Relaxed structures from a DFT study of randomly placed N vacancies in TiN (Fm-3m); 2.9 per 100 lattice sites, or 6% of the N sites

They can include metastable forms, forms that only their symmetry keeps from distorting, and reference structures, such as a clean host or a free molecule. Many lattices were held, and may come from another functional. Learned potentials proposed many of the starting structures, and made any amorphous part.

A periodic cell (98 N and 104 Ti atoms), relaxed in PBEsol with the lattice free:
202
Lattice="6.3148 -8.4201 6.3078 -10.5233 -6.3128 0.0019 4.2143 -6.3178 -10.521" pbc="T T T"
Ti -2.106 -10.518 -8.502
N -4.204 -14.734 -8.423
Ti -4.205 -12.605 -8.406
N -2.107 -12.622 -8.399
Ti -0.008 -12.609 -8.396
N -4.194 -10.512 -8.421
N -0.011 -10.523 -8.412
Ti 2.1 -10.523 -8.425
N -2.108 -8.425 -8.414
Ti -0.008 -8.433 -8.4
N 2.111 -8.425 -8.418
Ti 4.219 -8.433 -8.418
Ti 2.122 -6.327 -8.407
N 4.219 -6.322 -8.409
Ti 0.014 -14.733 -6.378
Ti 2.109 -4.215 -6.391
Ti -2.086 -16.822 -6.315
N 0.019 -16.828 -6.292
N 2.103 -14.75 -6.29
Ti -4.198 -14.725 -6.322
N -2.089 -14.742 -6.298
Ti -2.087 -12.719 -6.308
Ti 2.092 -12.657 -6.302
N -4.195 -12.619 -6.309
N 0 -12.635 -6.302
N 4.21 -12.634 -6.308
Ti 6.317 -12.63 -6.326
N -6.33 -10.524 -6.298
Ti -4.292 -10.528 -6.334
Ti 0.094 -10.538 -6.319
N 2.116 -10.525 -6.316
Ti 4.196 -10.528 -6.318
N 6.31 -10.523 -6.326
N -4.194 -8.429 -6.314
N -0.002 -8.43 -6.307
Ti 2.093 -8.398 -6.332
N 4.207 -8.421 -6.311
Ti -2.083 -8.328 -6.323
Ti 0.013 -6.314 -6.31
N 2.107 -6.302 -6.299
Ti 4.208 -6.318 -6.298
Ti -0.003 -21.031 -4.211
Ti 2.117 -19.029 -4.203
N 0.009 -18.942 -4.216
Ti -0.071 -16.913 -4.209
N -2.094 -16.834 -4.206
Ti 4.302 -16.848 -4.199
N 6.33 -16.835 -4.215
N -4.211 -14.741 -4.207
Ti -2.192 -14.716 -4.204
Ti 2.182 -14.675 -4.213
N 4.213 -14.74 -4.214
Ti 6.303 -14.723 -4.207
N 8.414 -14.741 -4.212
Ti -4.199 -12.62 -4.202
N -2.101 -12.623 -4.224
N 2.105 -12.635 -4.214
Ti 4.219 -12.634 -4.202
N 6.321 -12.634 -4.212
Ti 8.423 -12.64 -4.216
Ti -0.017 -12.538 -4.213
Ti -6.225 -10.522 -4.185
N -4.191 -10.515 -4.224
N -0.015 -10.514 -4.218
Ti 2.102 -10.524 -4.197
N 4.224 -10.527 -4.208
Ti 6.343 -10.543 -4.216
N -6.318 -8.425 -4.219
Ti -4.208 -8.408 -4.205
N -2.109 -8.431 -4.225
Ti -0.018 -8.429 -4.21
N 2.114 -8.427 -4.212
Ti 4.236 -8.414 -4.2
Ti 2.097 -6.399 -4.2
N -4.2 -6.306 -4.225
Ti -2.105 -6.324 -4.201
N 0.003 -6.316 -4.212
N 4.207 -6.307 -4.22
Ti -0.085 -4.208 -4.199
Ti -2.113 -10.526 -4.118
Ti 2.098 -12.642 -2.193
Ti 4.196 -6.307 -2.199
Ti 0.023 -18.935 -2.115
Ti -2.086 -16.825 -2.103
N 0.015 -16.827 -2.131
Ti -4.215 -14.732 -2.088
N -2.09 -14.735 -2.117
N 2.102 -14.744 -2.121
Ti 4.185 -14.746 -2.115
N 6.315 -14.739 -2.104
N -4.216 -12.632 -2.095
Ti -2.089 -12.643 -2.14
N 0.01 -12.642 -2.109
N 4.198 -12.63 -2.101
Ti 6.303 -12.625 -2.103
N 8.421 -12.63 -2.12
Ti 0.026 -10.551 -2.105
N -6.323 -10.534 -2.103
Ti -4.233 -10.532 -2.094
N -2.105 -10.524 -2.093
N 2.112 -10.535 -2.091
Ti 4.202 -10.519 -2.102
N 6.315 -10.523 -2.106
N -8.413 -8.43 -2.114
Ti -6.32 -8.445 -2.119
N -4.21 -8.42 -2.1
Ti -2.103 -8.411 -2.119
N 0.005 -8.421 -2.107
Ti 2.111 -8.412 -2.092
N 4.21 -8.406 -2.098
N -6.318 -6.317 -2.108
Ti -4.219 -6.316 -2.12
N -2.101 -6.313 -2.104
Ti 0.019 -6.294 -2.123
N 2.112 -6.313 -2.107
Ti -2.092 -4.21 -2.103
N 0.016 -4.209 -2.114
Ti 0.017 -2.126 -2.118
Ti 2.11 -16.846 -2.049
Ti 0.027 -14.725 -2.04
Ti 2.116 -4.222 -2.017
N -2.104 -16.855 0.009
Ti -0.004 -16.838 -0.025
Ti -2.103 -14.758 -0.02
Ti 2.101 -14.811 -0.014
N -4.213 -14.723 0
N 0.007 -14.725 -0.002
N 4.207 -14.716 -0.004
Ti -4.109 -12.622 -0.006
N -2.101 -12.629 -0.003
Ti -0.093 -12.622 -0.011
Ti 4.3 -12.632 -0.015
N 6.336 -12.63 0.009
N -4.216 -10.534 0.009
Ti -2.104 -10.504 -0.011
N 0.006 -10.532 -0.001
N 4.204 -10.546 -0.006
Ti 6.324 -10.524 0.006
Ti -6.311 -10.448 -0.015
Ti 2.099 -10.438 0.001
Ti 4.22 -8.511 -0.004
Ti -8.426 -8.418 -0.014
N -6.311 -8.414 0
Ti -4.203 -8.43 0.002
N -2.102 -8.414 0.005
Ti -0.001 -8.438 -0.004
N 2.115 -8.407 0.001
N -8.419 -6.322 0.003
Ti -6.301 -6.313 0.012
N -4.196 -6.324 0.003
Ti -2.096 -6.314 -0.002
N -0.009 -6.324 -0.003
Ti 2.021 -6.325 -0.009
N -6.321 -4.209 -0.011
Ti -4.215 -4.217 0.006
N -2.102 -4.213 -0.002
Ti 0.01 -4.207 -0.01
N 2.116 -4.216 0.01
Ti -2.115 -2.106 0.009
N -0.01 -2.094 -0.004
Ti -2.1 -16.755 2.11
Ti -4.227 -14.738 2.094
N -2.103 -14.729 2.096
Ti 0.022 -14.733 2.091
N -4.219 -12.637 2.091
Ti -2.1 -12.643 2.132
N 0.015 -12.635 2.097
N 4.193 -12.632 2.091
N -6.314 -10.53 2.092
Ti -4.222 -10.539 2.123
N -2.104 -10.528 2.097
Ti 0.015 -10.535 2.109
N 2.112 -10.533 2.087
Ti 4.216 -10.516 2.097
N 6.322 -10.529 2.1
Ti -6.317 -8.421 2.12
N -4.207 -8.415 2.101
Ti -2.101 -8.415 2.131
N 0.005 -8.419 2.103
Ti 2.112 -8.416 2.1
N 4.207 -8.407 2.091
N -2.104 -6.313 2.11
Ti 0.018 -6.301 2.112
N 2.117 -6.323 2.091
N 0.005 -4.208 2.1
Ti 2.118 -4.229 2.092
Ti 2.111 -12.633 2.177
Ti 4.203 -6.313 2.185
Ti -2.102 -10.518 4.144
N -4.203 -14.738 4.201
Ti -2.105 -14.733 4.205
Ti -4.199 -12.611 4.201
N -2.104 -12.62 4.225
Ti -0.011 -12.612 4.211
N 2.106 -12.633 4.213
N -0.011 -10.518 4.216
Ti 2.089 -10.526 4.181
N 4.213 -10.529 4.207
Ti -0.015 -8.43 4.206
N 2.105 -8.42 4.203
Ti 4.224 -8.43 4.193
N 4.212 -6.312 4.217

A periodic cell (98 N and 104 Ti atoms), relaxed in PBEsol with the lattice free:
202
Lattice="-10.5146 0.001 -6.3066 -4.2151 8.4188 8.4227 4.2134 8.4178 -8.4227" pbc="T T T"
N -6.318 8.434 -12.627
Ti -4.279 8.423 -12.634
N -8.391 4.21 -10.506
N -6.301 6.303 -10.512
Ti -4.179 6.304 -10.545
Ti -6.303 8.405 -10.522
N -4.198 8.422 -10.528
N 0.002 8.419 -10.53
N -6.311 10.52 -10.539
Ti -4.192 10.531 -10.514
Ti -2.097 8.423 -10.442
Ti -8.417 10.527 -10.444
Ti -6.299 10.519 -8.507
Ti -8.49 4.201 -8.409
N -8.397 6.303 -8.41
N -4.213 6.305 -8.425
Ti -2.106 6.321 -8.424
Ti -6.306 6.398 -8.426
Ti -8.409 8.418 -8.411
N -6.304 8.432 -8.405
Ti -4.214 8.412 -8.419
N -2.101 8.42 -8.413
Ti 0.021 8.425 -8.418
N 2.118 8.429 -8.409
N -8.403 10.517 -8.403
N -4.204 10.518 -8.406
Ti -2.093 10.532 -8.439
Ti -8.396 12.552 -8.395
N -6.313 12.636 -8.415
Ti -6.322 12.711 -6.386
N -10.518 2.103 -6.297
Ti -8.4 2.097 -6.307
N -6.309 2.101 -6.31
N -8.407 4.209 -6.322
N -4.206 4.213 -6.325
Ti -2.104 4.205 -6.319
Ti -8.402 6.317 -6.312
N -6.305 6.296 -6.323
Ti -4.212 6.316 -6.309
N -2.103 6.309 -6.311
Ti 0.004 6.326 -6.303
N 2.11 6.305 -6.315
Ti -6.312 8.327 -6.31
Ti 2.111 8.336 -6.317
Ti -10.504 8.41 -6.309
N -8.405 8.429 -6.312
N -4.211 8.43 -6.315
Ti -2.097 8.405 -6.323
N 0.016 8.431 -6.314
N -10.512 10.523 -6.31
Ti -8.469 10.536 -6.299
Ti -4.139 10.534 -6.303
N -2.108 10.524 -6.311
Ti -0.081 10.523 -6.31
Ti -10.482 12.641 -6.314
N -8.394 12.629 -6.308
N -4.231 12.617 -6.305
Ti -2.116 12.645 -6.319
N -10.502 14.736 -6.319
N -6.319 14.743 -6.308
Ti -6.304 4.216 -6.237
Ti -8.388 14.726 -6.206
Ti -10.431 2.117 -4.201
N -8.396 2.09 -4.199
N -4.22 2.091 -4.202
Ti -6.309 2.179 -4.208
N -10.528 4.198 -4.191
Ti -8.426 4.2 -4.223
N -6.314 4.218 -4.2
Ti -4.202 4.185 -4.224
N -2.094 4.212 -4.211
Ti 0.026 4.211 -4.218
Ti -10.515 6.297 -4.191
N -8.414 6.317 -4.208
Ti -6.305 6.332 -4.201
N -4.201 6.313 -4.206
Ti -2.095 6.32 -4.206
N -0.002 6.315 -4.208
Ti 2.095 6.322 -4.2
N -10.511 8.411 -4.197
Ti -8.4 8.44 -4.214
N -6.31 8.418 -4.206
Ti -4.219 8.443 -4.211
N -2.102 8.415 -4.214
Ti 0.018 8.42 -4.214
N 2.112 8.431 -4.221
Ti -10.496 10.516 -4.183
N -8.394 10.53 -4.21
N -4.229 10.534 -4.217
Ti -2.12 10.516 -4.187
N -0.002 10.524 -4.22
N -10.505 12.632 -4.205
Ti -8.453 12.613 -4.216
Ti -4.167 12.618 -4.215
N -2.105 12.63 -4.21
Ti 0.024 12.632 -4.212
N 2.1 12.627 -4.21
Ti -10.506 14.743 -4.204
N -8.397 14.736 -4.191
Ti -6.307 14.738 -4.197
N -4.22 14.735 -4.203
Ti -6.313 10.443 -4.133
Ti -10.517 12.63 -2.167
N -6.315 2.092 -2.113
Ti -4.224 2.1 -2.099
N -2.105 2.108 -2.107
Ti 0.014 2.091 -2.098
Ti -10.545 4.218 -2.081
N -8.417 4.211 -2.096
Ti -6.294 4.195 -2.097
N -4.197 4.21 -2.103
Ti -2.106 4.221 -2.086
N -0.007 4.204 -2.107
N -10.523 6.321 -2.091
Ti -8.424 6.303 -2.109
N -6.317 6.311 -2.097
Ti -4.209 6.313 -2.106
N -2.099 6.318 -2.098
Ti 0.013 6.315 -2.115
Ti -10.532 8.427 -2.087
N -8.415 8.417 -2.098
Ti -6.299 8.419 -2.096
N -4.205 8.418 -2.1
Ti -2.116 8.416 -2.103
N -0.003 8.424 -2.107
Ti -12.616 10.519 -2.101
N -10.514 10.532 -2.083
Ti -8.414 10.538 -2.115
N -6.315 10.526 -2.103
Ti -4.221 10.528 -2.121
N -2.104 10.521 -2.095
Ti 0.007 10.541 -2.125
N -8.419 12.627 -2.097
N -4.215 12.629 -2.109
Ti -2.113 12.623 -2.103
N 0.009 12.64 -2.105
N -6.305 14.74 -2.114
Ti -4.225 14.735 -2.128
N -2.113 14.728 -2.105
Ti -0.071 14.727 -2.104
Ti -6.313 12.637 -2.032
Ti -2.113 2.1 -0.078
N -4.207 2.104 0.013
Ti -8.443 4.201 0.027
N -6.316 4.213 0
Ti -4.188 4.2 0.018
N -2.097 4.197 0.011
Ti -0.004 4.209 0.008
Ti -10.436 6.317 0
N -8.408 6.317 0.009
Ti -6.318 6.311 0.006
N -4.22 6.314 0.004
Ti -2.116 6.302 0.008
N 0 6.312 0
N -10.53 8.406 0.003
Ti -8.421 8.435 0.025
N -6.312 8.412 0.003
Ti -4.196 8.426 0.008
N -2.097 8.415 0.003
Ti -12.632 8.507 0.018
Ti -10.513 10.446 0.01
N -12.61 10.541 0.006
N -8.426 10.535 0.001
Ti -6.316 10.511 -0.005
N -4.202 10.522 0.001
Ti -2.105 10.522 0.001
Ti -8.346 12.627 0.01
N -6.314 12.63 0.004
Ti -4.213 12.623 -0.005
N -2.098 12.632 0.004
N -4.209 14.733 0.002
Ti -2.102 14.746 -0.002
Ti -10.532 8.409 2.034
N -4.21 4.196 2.114
Ti -2.11 4.277 2.096
Ti -8.455 6.3 2.143
N -6.322 6.321 2.108
Ti -4.202 6.298 2.118
N -2.1 6.317 2.105
Ti -14.721 8.417 2.109
N -12.625 8.412 2.111
N -8.423 8.42 2.119
Ti -6.316 8.421 2.104
N -4.217 8.417 2.109
Ti -2.116 8.422 2.113
Ti -8.437 10.53 2.119
N -6.318 10.524 2.111
Ti -4.206 10.525 2.117
N -2.097 10.526 2.102
N -4.212 12.633 2.104
Ti -2.112 12.634 2.12
Ti -2.104 6.309 4.139
Ti -6.321 6.315 4.212
N -4.205 6.314 4.223
Ti -8.348 8.429 4.207
N -6.309 8.418 4.217
Ti -4.207 8.411 4.211
N -2.115 8.409 4.223
Ti -6.331 10.525 4.222
N -4.211 10.522 4.217
Ti -6.321 8.413 6.336
N -4.209 8.405 6.316

A periodic cell (98 N and 104 Ti atoms), relaxed in PBEsol with the lattice free:
202
Lattice="-0.0018 -8.4218 8.4192 -4.2125 8.4298 8.4281 -12.6012 -2.0998 -2.0966" pbc="T T T"
N -12.604 -2.096 0.008
Ti -10.496 -2.102 0.009
N -8.403 -2.1 0.001
Ti -6.311 -2.096 0.017
N -10.505 0.003 0.008
N -6.306 -0.005 0.01
Ti -4.202 0.006 0.008
N -2.098 -0.002 0.014
Ti -4.202 -2.108 2.04
N -12.598 -4.212 2.124
Ti -10.524 -4.21 2.117
N -8.407 -4.212 2.11
Ti -6.287 -4.199 2.126
Ti -12.622 -2.107 2.117
N -10.5 -2.1 2.112
Ti -8.382 -2.106 2.1
N -6.289 -2.097 2.121
N -2.113 -2.107 2.113
Ti -0.016 -2.093 2.12
N -12.602 0.006 2.115
Ti -10.524 0.01 2.115
N -8.413 0.004 2.111
Ti -6.284 0.018 2.137
N -4.201 0.006 2.125
Ti -2.125 0.005 2.124
N -10.505 2.111 2.113
N -6.296 2.106 2.116
N -2.114 2.108 2.114
Ti -10.428 -6.313 4.217
N -8.396 -6.316 4.217
Ti -6.308 -6.307 4.222
Ti -4.2 -4.301 4.207
N -10.515 -4.214 4.216
Ti -8.406 -4.205 4.228
N -6.295 -4.198 4.203
N -2.101 -4.194 4.22
Ti -12.618 -4.124 4.225
N -12.6 -2.09 4.227
Ti -10.487 -2.106 4.215
N -8.407 -2.096 4.217
Ti -6.382 -2.104 4.226
Ti -2.018 -2.125 4.226
Ti -12.628 0.004 4.23
N -10.506 0.005 4.22
Ti -8.391 0.003 4.208
N -6.284 0.003 4.219
Ti -4.203 0.002 4.21
N -2.13 -0.001 4.209
Ti -14.716 2.104 4.213
N -12.603 2.114 4.215
Ti -10.5 2.109 4.227
N -8.41 2.11 4.219
Ti -6.377 2.117 4.222
Ti -2.025 2.121 4.215
N -14.712 4.226 4.227
Ti -12.614 4.22 4.23
N -10.506 4.217 4.223
N -6.3 4.213 4.22
N -2.122 4.205 4.212
Ti -6.283 -4.209 6.226
Ti -12.596 -10.507 6.312
N -12.607 -8.402 6.307
Ti -10.508 -8.407 6.316
N -8.398 -8.416 6.32
N -10.517 -6.31 6.311
Ti -8.42 -6.306 6.335
N -6.307 -6.306 6.328
Ti -4.19 -6.312 6.33
N -2.09 -6.306 6.318
N -12.613 -4.212 6.317
Ti -10.503 -4.213 6.31
N -8.389 -4.208 6.332
N -4.22 -4.207 6.325
Ti -2.202 -4.208 6.302
Ti -12.607 -2.112 6.329
N -10.507 -2.101 6.32
Ti -8.402 -2.104 6.34
N -6.297 -2.103 6.314
N -2.11 -2.111 6.312
Ti -14.694 0.015 6.313
N -12.608 0.005 6.333
Ti -10.52 0.013 6.326
N -8.409 0.008 6.324
Ti -6.285 0.005 6.302
N -4.205 0.006 6.306
Ti -2.134 0 6.292
N -14.716 2.117 6.328
Ti -12.61 2.121 6.321
N -10.504 2.115 6.326
Ti -8.399 2.113 6.33
N -6.298 2.11 6.314
N -2.124 2.106 6.308
Ti -14.699 4.217 6.328
N -12.613 4.222 6.327
Ti -10.526 4.217 6.324
N -8.411 4.218 6.327
Ti -6.297 4.207 6.303
N -4.206 4.216 6.318
N -14.713 6.33 6.332
N -10.511 6.326 6.328
N -6.31 6.326 6.325
Ti -12.608 -6.309 6.402
Ti -4.203 -2.113 6.406
Ti -4.205 2.12 6.392
Ti -6.318 -2.036 8.341
Ti -12.613 -8.418 8.414
Ti -8.411 -8.404 8.428
Ti -6.311 -6.397 8.421
N -12.615 -6.307 8.437
Ti -10.488 -6.318 8.416
N -8.392 -6.3 8.425
N -4.211 -6.31 8.417
Ti -2.101 -6.308 8.416
Ti -12.601 -4.201 8.415
N -10.513 -4.204 8.428
Ti -8.476 -4.2 8.427
Ti -4.146 -4.199 8.439
N -2.1 -4.205 8.413
Ti -14.739 -2.083 8.433
N -12.608 -2.096 8.432
Ti -10.479 -2.089 8.426
N -8.379 -2.111 8.439
N -4.229 -2.105 8.434
Ti -2.113 -2.1 8.403
N -14.712 0.015 8.433
Ti -12.614 0.014 8.438
N -10.507 0.011 8.428
Ti -8.4 -0.016 8.448
N -6.309 0.007 8.424
Ti -4.213 -0.013 8.435
N -2.107 0.005 8.419
Ti -14.694 2.117 8.448
N -12.607 2.112 8.428
Ti -10.521 2.115 8.426
N -8.418 2.108 8.429
Ti -6.315 2.108 8.414
N -4.203 2.107 8.432
N -14.718 4.223 8.436
Ti -12.607 4.215 8.428
N -10.505 4.223 8.439
Ti -8.41 4.225 8.446
N -6.312 4.213 8.427
Ti -4.215 4.222 8.427
N -8.415 6.33 8.426
Ti -6.308 6.318 8.42
N -4.205 6.33 8.43
Ti -4.215 -6.29 10.445
Ti -12.623 -6.296 10.53
Ti -8.386 -6.298 10.522
Ti -14.726 -4.218 10.544
N -12.609 -4.196 10.532
Ti -10.481 -4.207 10.542
N -8.375 -4.196 10.517
N -4.231 -4.2 10.526
Ti -2.147 -4.221 10.541
N -14.708 -2.096 10.537
Ti -12.619 -2.088 10.542
N -10.51 -2.099 10.533
Ti -8.457 -2.102 10.535
Ti -4.163 -2.105 10.517
N -2.108 -2.098 10.522
Ti -14.736 0.026 10.548
N -12.608 0.009 10.536
Ti -10.474 0.005 10.529
N -8.38 -0.001 10.542
N -4.238 -0.006 10.54
Ti -6.312 0.083 10.476
Ti -12.623 2.111 10.532
N -10.511 2.116 10.535
Ti -8.402 2.106 10.533
N -6.307 2.113 10.535
Ti -4.217 2.093 10.546
N -8.414 4.224 10.542
N -4.21 4.22 10.524
Ti -6.298 -4.292 10.606
N -14.722 2.122 10.552
Ti -6.33 4.214 10.554
Ti -8.4 -4.185 12.619
Ti -4.212 -4.108 12.624
Ti -14.724 -2.075 12.647
N -12.601 -2.1 12.642
Ti -10.478 -2.104 12.638
N -8.387 -2.083 12.634
N -4.236 -2.08 12.619
N -14.722 0.026 12.647
Ti -12.626 0.001 12.641
N -10.51 0.008 12.637
Ti -8.463 0.011 12.627
Ti -4.141 0.004 12.632
N -8.404 2.098 12.645
N -4.221 2.107 12.639
Ti -4.209 4.21 12.561
Ti -6.321 -2.162 12.712
Ti -6.292 2.21 12.66
Ti -12.62 -2.092 14.744
Ti -8.406 -2.098 14.735
Ti -4.218 -2.096 14.723
Ti -10.498 0.015 14.739
N -8.406 0.009 14.734
N -4.228 -0.003 14.733
Ti -4.219 2.03 14.729
Ti -6.323 0.03 14.819
